Relaxed point defects in BiOS (I4/mmm)

Each is one defect in a periodic cell, named by the atoms that it adds and removes. Nearby atoms may have rearranged, and its site needn't be the most stable one. Unless it was free, the lattice is the bulk crystal's, which may come from another functional.

One S vacancy (Bi24O24S23), relaxed in r2SCAN+D4:
71
Lattice="-7.8329 7.8329 0 -1.9582 -9.7911 7.302 1.9582 9.7911 7.302" pbc="T T T"
S -1.969 1.969 1.041
S -5.864 5.864 1.041
Bi 0 0 2.446
Bi -3.916 3.916 2.362
O -1.966 -3.888 3.681
O -3.888 -1.966 3.681
O -5.861 -0.014 3.662
O -1.951 -0.001 3.698
O -7.847 1.972 3.662
O -3.898 1.964 3.666
O 0.001 1.951 3.698
O -5.869 3.935 3.666
O -1.964 3.898 3.666
O -7.834 5.882 3.698
O -3.935 5.869 3.666
O 0.014 5.861 3.662
O -5.882 7.834 3.698
O -1.972 7.847 3.662
O -3.945 9.799 3.681
O -5.867 11.721 3.681
Bi -1.973 -5.881 4.928
Bi -5.881 -1.973 4.928
Bi -2.003 -2.003 4.917
Bi -5.926 1.907 4.921
Bi -2.012 2.012 4.911
Bi -5.821 5.821 4.911
Bi -1.907 5.926 4.921
Bi -5.83 9.836 4.917
Bi -1.952 9.806 4.928
Bi -5.86 13.714 4.928
S -3.922 -3.922 6.292
S -7.84 -0.007 6.276
S -3.932 0.003 6.308
S -7.83 3.901 6.308
S -3.916 3.916 6.257
S -0.003 3.932 6.308
S -3.901 7.83 6.308
S 0.007 7.84 6.276
S -3.911 11.755 6.292
S 0 0 8.225
S -7.828 0.005 8.34
S -3.916 3.916 8.319
S -0.005 7.828 8.34
S -3.897 -3.897 8.356
S -3.911 -0.008 8.369
S -7.841 3.922 8.369
S 0.008 3.911 8.369
S -3.922 7.841 8.369
S -3.936 11.73 8.356
Bi -1.873 -1.873 9.627
Bi -1.869 1.869 9.622
Bi -5.964 5.964 9.622
Bi -5.959 9.706 9.627
Bi -1.952 -5.871 9.703
Bi -5.871 -1.952 9.703
Bi -5.839 1.994 9.683
Bi -1.994 5.839 9.683
Bi -1.962 9.785 9.703
Bi -5.881 13.703 9.703
O -3.923 1.948 10.945
O -5.885 3.91 10.945
O -1.948 3.923 10.945
O -3.91 5.885 10.945
O -1.96 0.004 10.974
O -0.004 1.96 10.974
O -7.829 5.873 10.974
O -5.873 7.829 10.974
Bi -3.916 3.916 12.171
Bi 0 0 12.258
S -1.951 1.951 13.581
S -5.882 5.882 13.581
